Relaxed structures from a DFT study of an N vacancy near the interface of Al2SiO5 on GaN(0001)

They can include metastable forms and reference structures, such as a clean host or a free molecule. Learned potentials proposed many of the starting structures, and made any amorphous part.

A reaction's end (Al30Ga75H6N74O76Si15, charge +1), relaxed in r2SCAN:
276
Lattice="11.4785 0 0 -0.4415 11.47 0 0.5053 -0.5656 23.5528" pbc="T T T"
N 3.595 0.928 0.029
N 7.241 8.615 0.05
N 1.002 10.143 0.036
N 0.475 1.665 0.055
N 2.702 3.967 0.082
N 8.079 5.56 0.075
N 10.286 7.852 0.064
N 9.388 10.877 0.082
Ga 8.465 0.728 0.505
Ga 5.391 1.502 0.495
Ga 7.576 3.741 0.545
Ga 3.642 7.54 0.542
Ga 10.694 3.007 0.643
Ga 4.513 4.523 0.576
Ga 1.42 5.299 0.621
Ga 9.882 6.01 0.604
Ga 6.7 6.834 0.623
Ga 5.851 9.839 0.569
Ga 2.822 10.56 0.592
Ga 2.249 2.196 0.684
Ga 0.589 8.339 0.654
Ga 8.942 9.086 0.725
Ga -0.324 11.382 0.718
N 8.475 0.693 2.487
N 5.402 1.454 2.48
N 7.604 3.75 2.513
N 4.516 4.51 2.55
N 3.62 7.574 2.54
N 5.847 9.89 2.537
N 2.297 2.199 2.611
N 10.696 2.985 2.59
N 1.431 5.307 2.575
N 9.832 6.049 2.566
N 6.727 6.821 2.582
N 0.568 8.346 2.592
N 8.951 9.108 2.643
N 2.762 10.628 2.557
N -0.338 11.383 2.639
Ga 6.718 0.195 3.171
Ga 3.65 0.933 3.191
Ga 0.533 1.706 3.244
Ga 8.915 2.475 3.165
Ga 5.838 3.239 3.153
Ga 2.754 4.008 3.178
Ga 11.147 4.775 3.202
Ga 8.051 5.537 3.17
Ga 4.95 6.301 3.166
Ga 1.888 7.072 3.23
Ga 10.281 7.826 3.228
Ga 7.158 8.604 3.203
Ga 4.08 9.353 3.184
Ga 1.014 10.125 3.243
Ga 9.357 10.905 3.224
N 6.72 0.191 5.142
N 8.928 2.471 5.125
N 5.839 3.244 5.117
N 2.745 4.005 5.139
N 8.052 5.54 5.132
N 4.949 6.312 5.13
N 3.636 0.947 5.156
N 0.542 1.702 5.194
N 11.148 4.768 5.15
N 1.872 7.079 5.182
N 10.275 7.845 5.182
N 7.156 8.61 5.16
N 4.067 9.373 5.16
N 1.007 10.138 5.203
N 9.372 10.901 5.175
Ga 7.608 3.751 5.744
Ga 4.512 4.527 5.743
Ga 11.581 -0.083 5.829
Ga 8.486 0.7 5.785
Ga 5.393 1.472 5.768
Ga 2.316 2.227 5.788
Ga 10.691 2.987 5.771
Ga 1.433 5.284 5.776
Ga 9.824 6.046 5.758
Ga 6.714 6.815 5.757
Ga 3.644 7.586 5.798
Ga 0.563 8.358 5.829
Ga 8.924 9.111 5.787
Ga 5.826 9.875 5.795
Ga 2.768 10.652 5.846
N 8.495 0.692 7.742
N 5.387 1.491 7.728
N 10.697 2.983 7.726
N 7.617 3.749 7.701
N 4.503 4.533 7.696
N 1.431 5.293 7.727
N 9.838 6.045 7.704
N 6.711 6.814 7.714
N 8.919 9.105 7.747
N 11.576 -0.097 7.806
N 2.298 2.242 7.76
N 3.642 7.588 7.756
N 0.573 8.383 7.797
N 5.807 9.873 7.763
N 2.77 10.683 7.854
Ga 6.711 0.201 8.323
Ga 5.838 3.29 8.314
Ga 11.154 4.765 8.339
Ga 8.059 5.548 8.287
Ga 10.263 7.831 8.331
Ga 0.523 1.705 8.367
Ga 8.94 2.48 8.356
Ga 2.756 4.042 8.365
Ga 4.952 6.292 8.371
Ga 1.885 7.064 8.378
Ga 7.146 8.594 8.368
Ga 9.35 10.873 8.416
Ga 3.644 1.02 8.469
Ga 4.053 9.347 8.466
Ga 1.016 10.16 8.488
N 8.077 5.552 10.215
N 6.666 0.224 10.254
N 0.549 1.671 10.333
N 8.965 2.481 10.323
N 5.845 3.318 10.261
N 2.754 4.029 10.341
N 11.169 4.742 10.296
N 4.97 6.219 10.328
N 1.877 7.038 10.319
N 10.251 7.792 10.269
N 7.12 8.583 10.323
N 4.054 9.223 10.445
N 9.304 10.856 10.401
N 0.985 10.14 10.533
Ga 5.41 1.552 10.816
Ga 2.382 2.181 10.754
Ga 7.63 3.803 10.835
Ga 9.822 6.013 10.842
Ga 6.728 6.773 10.885
Ga 0.49 8.251 10.897
Ga 5.822 9.884 10.941
Ga 8.428 0.715 10.95
Ga 10.731 2.987 10.96
Ga 1.423 5.28 10.965
Ga 8.893 9.02 11.007
Ga 11.486 -0.067 11.051
Ga 4.511 4.495 11.05
Ga 3.659 7.38 11.089
Ga 2.642 9.935 11.506
H 3.927 0.259 11.597
H 4.287 -0.064 12.201
H 9.046 8.648 12.48
O 2.294 1.993 12.626
O 5.916 10.448 12.638
O 5.482 1.834 12.696
O 7.588 3.825 12.68
O 9.789 5.662 12.69
O 6.827 6.375 12.665
O 0.946 8.319 12.683
O 8.362 1.081 12.819
O 11.101 0.353 12.895
O 11.148 3.137 12.862
O 4.157 4.097 12.91
O 1.159 5.464 12.862
O 3.567 6.915 12.857
O 3.318 9.745 13.19
Al 7.122 2.259 13.374
Al 0.671 1.746 13.458
Al 11.124 4.809 13.493
Al 8.192 5.415 13.505
Al 3.891 2.152 13.555
Al 2.2 6.549 13.839
Al 9.509 0.176 13.88
O 8.112 10.088 13.98
Si 6.419 10.08 14.1
Si 0.523 8.794 14.17
Al 6.323 6.996 14.271
O 3.597 0.652 14.379
Si 4.283 4.669 14.451
O 10.465 8.769 14.477
O 1.255 10.197 14.526
Si 2.866 10.574 14.494
O 8.096 7 14.62
O 5.927 8.619 14.551
O 5.56 5.524 14.833
Al 8.792 8.609 14.839
O 8.793 4.443 14.853
O 7.064 2.378 15.046
O 1.173 7.504 15.019
O 0.927 1.716 15.123
O 4.049 3.138 15.109
O 2.969 5.44 15.123
O 6.454 -0.328 15.212
O 11.206 5.239 15.264
O 9.786 0.763 15.451
Si 9.775 4.745 16.029
O 3.524 10.219 15.979
Al 0.092 6.759 16.413
O 8.573 9.262 16.388
Al 1.07 0.836 16.548
Si 6.676 2.431 16.558
Al 5.604 -0.369 16.713
Al 3.633 2.442 16.806
O 5.302 1.53 16.852
O 10.13 3.364 16.855
O 9.692 6.111 16.942
Al 9.504 1.358 17.008
O 1.793 3.521 17.024
Al 2.789 5.072 17.003
O 0.763 10.614 16.953
O 6.637 3.892 17.191
O 2.709 0.996 17.254
O 11.158 8.174 17.348
O 1.461 6.21 17.41
O 7.779 1.597 17.498
Al 2.639 10.663 17.498
Al 0.244 3.247 17.738
O 4.052 3.932 17.734
O 3.881 6.633 17.702
O 6.699 6.791 17.717
Si 8.129 9.71 17.82
O 6.513 10.141 17.782
O 11.324 1.395 17.872
Si 0.365 9.426 17.998
O 9.364 -0.271 18.21
Al 8.423 6.734 18.218
O 1.997 9.07 18.259
O 4.201 10.86 18.296
Si 5.318 6.92 18.527
Al 2.402 7.343 18.468
Al 5.614 4.113 18.582
O 8.447 8.448 18.796
O 11.313 4.118 19.182
O 11.18 10.161 19.237
Al 10.736 0.148 19.258
O 8.811 5.306 19.259
O 4.966 8.323 19.283
Al 5.443 10.082 19.257
Al 7.546 1.727 19.375
O 9.169 2.54 19.412
O 5.397 5.603 19.548
O 6.214 2.828 19.62
Si 9.747 4.087 19.662
O 7.101 0.082 19.972
O 2.062 6.95 20.062
O 10.679 0.904 20.904
O 5.36 10.032 21.108
O 1.743 -0.375 21.282
O 7.672 1.982 21.334
O 1.42 2.564 21.295
O 10.104 3.806 21.29
O 2.33 4.725 21.311
O 9.388 7.308 21.296
O 6.36 7.504 21.348
O 8.053 9.861 21.344
O 4.618 2.615 21.403
O 2.937 9.047 21.359
Si 6.247 2.939 21.509
O 6.703 4.482 21.494
Al 5.679 5.88 21.508
O 0.263 6.014 21.468
Si 2.433 6.351 21.503
O 4.061 6.682 21.502
Al 4.615 8.441 21.541
O 0.243 8.64 21.452
Si 6.769 10.809 21.491
Al 9.437 2.136 21.554
Al 0.456 4.231 21.557
Al 7.935 8.145 21.703
Al 0.835 0.989 21.752
Al 3.055 3.203 21.787
Si 1.525 9.592 21.811
Si 10.873 7.314 21.856
H 4.053 0.361 22.561
H 8.545 5.008 22.607
H 9.896 10.233 22.615
N 7.189 -0.335 23.262
N 9.47 1.934 23.441
N 6.32 2.697 23.414
N 2.319 6.527 23.37
N 11.695 4.17 23.506
N 5.48 5.723 23.53
N 4.634 8.742 23.502

A reaction's end (Al30Ga75H6N74O76Si15, charge +1), relaxed in r2SCAN:
276
Lattice="11.4785 0 0 -0.4415 11.47 0 0.5053 -0.5656 23.5528" pbc="T T T"
N 3.588 0.93 0.028
N 7.238 8.611 0.046
N 0.997 10.143 0.036
N 0.468 1.67 0.058
N 2.696 3.971 0.083
N 8.073 5.561 0.076
N 10.282 7.853 0.062
N 9.381 10.877 0.075
Ga 8.461 0.731 0.497
Ga 5.385 1.501 0.492
Ga 7.571 3.741 0.543
Ga 3.637 7.54 0.536
Ga 10.684 3.013 0.638
Ga 4.508 4.525 0.573
Ga 1.414 5.305 0.62
Ga 9.875 6.012 0.603
Ga 6.695 6.833 0.624
Ga 5.849 9.837 0.563
Ga 2.818 10.56 0.586
Ga 2.244 2.199 0.681
Ga 0.585 8.339 0.651
Ga 8.937 9.086 0.721
Ga -0.332 11.383 0.708
N 8.47 0.694 2.482
N 5.395 1.452 2.478
N 7.594 3.749 2.512
N 4.511 4.509 2.545
N 3.616 7.569 2.536
N 5.846 9.886 2.532
N 2.288 2.202 2.611
N 10.682 2.99 2.585
N 1.422 5.31 2.572
N 9.822 6.049 2.566
N 6.722 6.817 2.584
N 0.561 8.342 2.587
N 8.946 9.106 2.64
N 2.757 10.625 2.554
N -0.348 11.381 2.627
Ga 5.831 3.238 3.149
Ga 6.715 0.192 3.162
Ga 3.642 0.932 3.182
Ga 0.515 1.706 3.223
Ga 8.904 2.476 3.164
Ga 2.748 4.016 3.167
Ga 11.139 4.777 3.2
Ga 8.044 5.532 3.175
Ga 4.945 6.297 3.167
Ga 1.882 7.074 3.225
Ga 10.274 7.823 3.225
Ga 7.156 8.599 3.201
Ga 4.08 9.347 3.171
Ga 1.003 10.123 3.226
Ga 9.349 10.903 3.218
N 6.718 0.186 5.133
N 8.91 2.471 5.126
N 5.828 3.238 5.115
N 2.74 4.021 5.125
N 11.138 4.77 5.15
N 8.044 5.529 5.141
N 4.945 6.299 5.133
N 4.071 9.36 5.146
N 3.622 0.946 5.155
N 0.512 1.701 5.169
N 1.868 7.082 5.177
N 10.271 7.839 5.179
N 7.156 8.6 5.159
N 0.991 10.132 5.183
N 9.365 10.896 5.17
Ga 5.395 1.465 5.749
Ga 2.278 2.247 5.728
Ga 11.573 -0.084 5.816
Ga 8.484 0.696 5.783
Ga 10.671 2.991 5.763
Ga 7.588 3.743 5.761
Ga 4.508 4.517 5.755
Ga 1.423 5.292 5.772
Ga 9.813 6.046 5.766
Ga 6.708 6.806 5.761
Ga 3.643 7.575 5.792
Ga 0.556 8.356 5.825
Ga 8.924 9.105 5.788
Ga 5.83 9.869 5.785
Ga 2.756 10.624 5.799
N 8.495 0.687 7.739
N 5.37 1.461 7.724
N 2.24 2.272 7.681
N 10.669 2.993 7.718
N 7.576 3.729 7.727
N 4.501 4.506 7.719
N 1.42 5.304 7.725
N 9.824 6.048 7.715
N 6.704 6.799 7.718
N 3.648 7.575 7.747
N 8.932 9.098 7.747
N 5.828 9.866 7.749
N 11.577 -0.096 7.795
N 0.576 8.385 7.791
N 2.761 10.646 7.807
Ga 3.574 1.009 8.208
Ga 6.716 0.19 8.331
Ga 0.489 1.713 8.345
Ga 2.735 4.043 8.348
Ga 11.143 4.769 8.34
Ga 8.048 5.531 8.298
Ga 8.921 2.476 8.362
Ga 5.805 3.236 8.377
Ga 4.947 6.277 8.386
Ga 1.889 7.073 8.382
Ga 10.278 7.831 8.353
Ga 7.162 8.576 8.358
Ga 4.081 9.334 8.441
Ga 9.355 10.867 8.415
Ga 1.013 10.156 8.49
H 3.259 1.375 9.867
N 8.072 5.516 10.227
N 6.766 0.177 10.252
N 0.463 1.695 10.318
N 8.936 2.478 10.328
N 5.768 3.159 10.341
N 2.727 4.054 10.33
N 11.164 4.752 10.295
N 4.962 6.199 10.346
N 1.905 7.062 10.319
N 10.324 7.808 10.293
N 7.173 8.54 10.307
N 4.125 9.227 10.401
N 9.353 10.838 10.402
N 1.074 10.197 10.54
Ga 2.181 2.315 10.81
Ga 9.829 6.032 10.847
Ga 7.58 3.769 10.854
Ga 6.73 6.75 10.882
Ga 0.588 8.319 10.948
Ga 5.894 9.841 10.918
Ga 8.495 0.694 10.966
Ga 10.672 3.015 10.972
Ga 1.409 5.329 10.964
Ga 8.936 9.003 11.009
Ga 11.525 -0.071 11.054
Ga 5.557 1.356 11.095
Ga 4.495 4.464 11.057
Ga 3.667 7.435 11.11
H 4.152 0.379 11.299
Ga 2.887 10.32 11.367
H 9.043 8.647 12.489
O 2.293 1.992 12.626
O 5.997 10.454 12.599
O 7.616 3.835 12.699
O 9.809 5.677 12.693
O 6.843 6.381 12.665
O 8.42 1.089 12.838
O 0.948 8.18 12.753
O 11.129 0.345 12.9
O 5.57 1.841 12.885
O 11.144 3.137 12.863
O 4.138 4.087 12.912
O 1.176 5.438 12.862
O 3.577 6.947 12.873
O 3.354 9.923 13.079
Al 0.667 1.748 13.477
Al 7.224 2.284 13.462
Al 11.133 4.811 13.504
Al 8.212 5.441 13.505
Al 3.909 2.175 13.586
Al 2.16 6.614 13.807
Al 9.547 0.152 13.897
O 8.131 10.086 13.997
Si 6.438 10.088 14.081
Si 0.533 8.796 14.193
Al 6.323 7.008 14.263
Si 4.258 4.705 14.445
Si 2.885 10.63 14.44
O 3.534 0.729 14.453
O 5.923 8.634 14.525
O 10.473 8.834 14.483
O 1.29 10.193 14.482
O 8.1 7.011 14.621
O 8.821 4.464 14.844
O 5.549 5.543 14.82
Al 8.807 8.613 14.85
O 0.902 1.743 15.141
O 7.225 2.373 15.131
O 4.056 3.179 15.126
O 2.946 5.471 15.111
O 1.167 7.522 15.076
O 6.467 -0.313 15.185
O 11.223 5.238 15.277
O 9.817 0.73 15.473
O 3.545 10.233 15.926
Si 9.789 4.747 16.036
Al 0.1 6.758 16.441
O 8.581 9.234 16.409
Al 1.072 0.841 16.551
Si 6.707 2.434 16.601
Al 5.615 -0.37 16.685
O 5.322 1.536 16.835
Al 3.642 2.439 16.798
O 10.125 3.365 16.866
O 9.699 6.113 16.949
O 0.766 10.607 16.917
Al 9.507 1.342 17.017
O 1.79 3.521 17.025
Al 2.786 5.069 16.993
O 6.644 3.899 17.22
O 2.714 0.995 17.256
O 1.464 6.2 17.432
O 11.156 8.171 17.379
Al 2.653 10.658 17.449
O 7.792 1.591 17.55
Al 0.244 3.248 17.744
O 4.047 3.928 17.741
O 3.889 6.632 17.695
O 6.704 6.796 17.717
Si 8.137 9.704 17.834
O 6.524 10.143 17.774
O 11.326 1.396 17.883
Si 0.382 9.433 17.987
O 9.38 -0.283 18.22
Al 8.426 6.74 18.222
O 2.016 9.072 18.226
O 4.21 10.853 18.261
Si 5.321 6.921 18.523
Al 2.414 7.346 18.463
Al 5.602 4.111 18.596
O 8.443 8.448 18.82
O 11.314 4.119 19.19
Al 5.443 10.084 19.242
O 11.222 10.18 19.232
Al 10.751 0.148 19.262
O 8.813 5.314 19.265
O 4.965 8.324 19.278
Al 7.545 1.728 19.403
O 9.168 2.549 19.454
O 5.395 5.608 19.55
O 6.204 2.824 19.632
Si 9.748 4.099 19.675
O 7.104 0.078 19.974
O 2.065 6.968 20.06
O 10.68 0.906 20.907
O 5.355 10.031 21.099
O 1.746 -0.366 21.293
O 7.662 1.979 21.346
O 1.415 2.57 21.299
O 10.105 3.825 21.303
O 2.329 4.729 21.305
O 9.388 7.301 21.297
O 6.355 7.504 21.346
O 8.05 9.857 21.349
O 4.609 2.611 21.41
O 2.934 9.054 21.359
Al 9.435 2.147 21.542
Si 6.238 2.938 21.515
O 6.695 4.481 21.497
Al 5.672 5.882 21.506
O 0.281 6.027 21.471
Si 2.422 6.356 21.499
O 4.054 6.685 21.503
Al 4.61 8.442 21.533
O 0.235 8.651 21.452
Si 6.764 10.804 21.49
Al 0.457 4.237 21.556
Al 7.934 8.14 21.697
Al 0.832 0.995 21.755
Al 3.05 3.207 21.788
Si 1.522 9.597 21.81
Si 10.874 7.32 21.856
H 4.045 0.364 22.56
H 8.539 5.009 22.608
H 9.885 10.232 22.609
N 7.183 -0.337 23.261
N 9.464 1.938 23.434
N 6.313 2.697 23.418
N 2.315 6.529 23.37
N 11.691 4.175 23.506
N 5.476 5.724 23.529
N 4.63 8.743 23.499

A reaction's end (Al30Ga75H6N74O76Si15, charge +1), relaxed in r2SCAN:
276
Lattice="11.4785 0 0 -0.4415 11.47 0 0.5053 -0.5656 23.5528" pbc="T T T"
N 3.582 0.93 0.027
N 7.231 8.611 0.045
N 0.99 10.143 0.034
N 0.461 1.67 0.057
N 2.689 3.971 0.082
N 8.066 5.56 0.074
N 10.276 7.853 0.06
N 9.374 10.877 0.074
Ga 8.454 0.731 0.496
Ga 5.378 1.501 0.491
Ga 7.564 3.741 0.542
Ga 3.631 7.54 0.535
Ga 10.677 3.013 0.636
Ga 4.501 4.525 0.572
Ga 1.408 5.304 0.618
Ga 9.868 6.012 0.602
Ga 6.689 6.832 0.622
Ga 0.578 8.339 0.649
Ga 5.842 9.837 0.562
Ga 2.812 10.56 0.584
Ga 2.237 2.199 0.68
Ga 8.93 9.086 0.719
Ga -0.338 11.383 0.706
N 8.463 0.694 2.481
N 5.389 1.452 2.477
N 7.588 3.749 2.511
N 4.505 4.509 2.544
N 3.609 7.569 2.534
N 5.84 9.886 2.531
N 2.282 2.201 2.61
N 10.675 2.99 2.583
N 1.415 5.309 2.571
N 9.815 6.048 2.564
N 6.715 6.817 2.582
N 0.554 8.342 2.585
N 8.939 9.105 2.638
N 2.75 10.625 2.553
N -0.355 11.38 2.626
Ga 5.824 3.238 3.148
Ga 6.708 0.192 3.161
Ga 3.635 0.932 3.18
Ga 0.508 1.706 3.221
Ga 8.897 2.476 3.163
Ga 2.742 4.016 3.166
Ga 11.132 4.777 3.198
Ga 8.037 5.532 3.174
Ga 4.939 6.297 3.165
Ga 1.876 7.074 3.224
Ga 10.268 7.823 3.224
Ga 7.149 8.598 3.2
Ga 4.073 9.346 3.169
Ga 0.996 10.123 3.225
Ga 9.343 10.903 3.217
N 6.711 0.186 5.132
N 8.903 2.471 5.125
N 5.821 3.238 5.114
N 2.733 4.021 5.124
N 11.131 4.77 5.148
N 8.038 5.528 5.14
N 4.939 6.299 5.132
N 4.065 9.36 5.145
N 3.615 0.945 5.154
N 0.505 1.7 5.168
N 1.861 7.081 5.176
N 10.264 7.838 5.178
N 7.15 8.599 5.157
N 0.984 10.132 5.182
N 9.358 10.895 5.168
Ga 5.388 1.464 5.747
Ga 2.271 2.247 5.727
Ga 11.566 -0.085 5.815
Ga 8.477 0.695 5.782
Ga 10.664 2.99 5.762
Ga 7.581 3.743 5.76
Ga 4.501 4.516 5.754
Ga 1.416 5.292 5.771
Ga 9.807 6.046 5.765
Ga 6.701 6.806 5.759
Ga 3.637 7.575 5.791
Ga 0.549 8.356 5.824
Ga 8.918 9.104 5.786
Ga 5.824 9.868 5.784
Ga 2.749 10.624 5.798
N 8.489 0.686 7.738
N 5.363 1.46 7.723
N 2.233 2.271 7.68
N 10.663 2.993 7.717
N 7.57 3.728 7.726
N 4.494 4.505 7.718
N 1.413 5.304 7.723
N 9.818 6.048 7.714
N 6.698 6.798 7.716
N 3.641 7.575 7.746
N 8.925 9.097 7.746
N 5.821 9.866 7.747
N 11.571 -0.096 7.794
N 0.569 8.384 7.79
N 2.755 10.645 7.806
Ga 3.567 1.008 8.206
Ga 6.71 0.189 8.329
Ga 0.483 1.712 8.344
Ga 2.728 4.043 8.346
Ga 11.136 4.769 8.339
Ga 8.041 5.53 8.297
Ga 8.914 2.475 8.361
Ga 5.798 3.235 8.375
Ga 4.941 6.276 8.385
Ga 1.883 7.073 8.381
Ga 10.271 7.831 8.352
Ga 7.155 8.576 8.357
Ga 4.075 9.333 8.439
Ga 9.348 10.866 8.415
Ga 1.006 10.156 8.489
H 3.252 1.374 9.866
N 8.066 5.515 10.226
N 6.759 0.176 10.251
N 0.457 1.694 10.317
N 8.93 2.478 10.327
N 5.761 3.158 10.34
N 2.721 4.053 10.328
N 11.158 4.751 10.294
N 4.956 6.198 10.345
N 1.899 7.062 10.318
N 10.318 7.807 10.293
N 7.167 8.54 10.306
N 4.118 9.226 10.399
N 9.346 10.837 10.402
N 1.067 10.196 10.54
Ga 2.175 2.314 10.809
Ga 9.823 6.031 10.846
Ga 7.574 3.769 10.853
Ga 6.723 6.749 10.88
Ga 0.582 8.318 10.947
Ga 5.888 9.841 10.917
Ga 8.488 0.694 10.965
Ga 10.666 3.014 10.97
Ga 1.402 5.327 10.963
Ga 8.929 9.001 11.008
Ga 11.518 -0.072 11.053
Ga 5.55 1.356 11.094
Ga 4.488 4.464 11.056
Ga 3.661 7.434 11.109
H 4.145 0.379 11.299
Ga 2.881 10.319 11.366
H 9.032 8.642 12.488
O 2.287 1.991 12.624
O 5.99 10.454 12.598
O 7.609 3.834 12.698
O 9.803 5.677 12.691
O 6.836 6.381 12.664
O 8.413 1.089 12.836
O 0.943 8.179 12.752
O 11.122 0.345 12.899
O 5.563 1.841 12.884
O 11.138 3.136 12.862
O 4.131 4.087 12.91
O 1.169 5.438 12.861
O 3.571 6.946 12.872
O 3.347 9.922 13.078
Al 0.661 1.747 13.476
Al 7.217 2.284 13.46
Al 11.127 4.81 13.503
Al 8.206 5.441 13.504
Al 3.902 2.175 13.584
Al 2.152 6.615 13.805
Al 9.541 0.152 13.896
O 8.125 10.086 13.995
Si 6.431 10.088 14.079
Si 0.527 8.795 14.191
Al 6.316 7.008 14.261
Si 4.25 4.705 14.443
Si 2.878 10.63 14.438
O 3.529 0.728 14.452
O 5.918 8.634 14.524
O 10.465 8.836 14.478
O 1.284 10.193 14.481
O 8.093 7.011 14.62
O 8.815 4.464 14.843
O 5.541 5.543 14.818
Al 8.8 8.613 14.848
O 0.897 1.742 15.14
O 7.219 2.372 15.129
O 4.049 3.179 15.124
O 2.939 5.471 15.109
O 1.159 7.522 15.075
O 6.46 -0.313 15.183
O 11.217 5.237 15.276
O 9.81 0.73 15.472
O 3.538 10.232 15.925
Si 9.782 4.746 16.035
Al 0.094 6.758 16.44
O 8.575 9.235 16.406
Al 1.066 0.841 16.55
Si 6.7 2.434 16.599
Al 5.609 -0.37 16.683
O 5.316 1.536 16.833
Al 3.635 2.439 16.797
O 10.119 3.364 16.865
O 9.693 6.112 16.948
O 0.759 10.607 16.916
Al 9.5 1.342 17.015
O 1.784 3.521 17.024
Al 2.779 5.069 16.992
O 6.638 3.898 17.218
O 2.707 0.995 17.255
O 1.457 6.2 17.431
O 11.149 8.171 17.377
Al 2.646 10.658 17.448
O 7.786 1.59 17.548
Al 11.716 3.248 17.743
O 4.041 3.928 17.739
O 3.882 6.632 17.693
O 6.698 6.795 17.715
Si 8.13 9.704 17.831
O 6.517 10.143 17.772
O 11.319 1.395 17.882
Si 0.376 9.432 17.985
O 9.373 -0.283 18.218
Al 8.42 6.739 18.22
O 2.009 9.072 18.225
O 4.204 10.853 18.26
Si 5.315 6.921 18.521
Al 2.407 7.346 18.462
Al 5.595 4.111 18.595
O 8.437 8.448 18.817
O 11.307 4.119 19.189
Al 5.437 10.084 19.241
O 11.215 10.179 19.23
Al 10.744 0.147 19.261
O 8.806 5.314 19.264
O 4.959 8.324 19.276
Al 7.539 1.728 19.401
O 9.161 2.549 19.453
O 5.389 5.608 19.548
O 6.197 2.823 19.63
Si 9.742 4.099 19.674
O 7.098 0.078 19.972
O 2.058 6.967 20.059
O 10.673 0.905 20.905
O 5.349 10.031 21.098
O 1.738 -0.366 21.291
O 7.655 1.978 21.345
O 1.408 2.57 21.297
O 10.098 3.825 21.302
O 2.323 4.729 21.304
O 9.381 7.301 21.295
O 6.349 7.504 21.345
O 8.043 9.857 21.347
O 4.602 2.61 21.409
O 2.927 9.054 21.358
Al 9.427 2.147 21.541
Si 6.231 2.937 21.514
O 6.688 4.481 21.495
Al 5.665 5.882 21.504
O 0.273 6.027 21.469
Si 2.416 6.356 21.498
O 4.048 6.685 21.502
Al 4.603 8.442 21.532
O 0.229 8.65 21.451
Si 6.758 10.804 21.488
Al 0.45 4.237 21.554
Al 7.927 8.139 21.695
Al 0.825 0.995 21.754
Al 3.042 3.207 21.786
Si 1.515 9.597 21.809
Si 10.867 7.319 21.854
H 4.038 0.365 22.559
H 8.534 5.008 22.606
H 9.878 10.233 22.608
N 7.176 -0.337 23.259
N 9.458 1.937 23.432
N 6.306 2.697 23.416
N 2.309 6.529 23.368
N 11.685 4.175 23.504
N 5.469 5.724 23.528
N 4.624 8.742 23.498
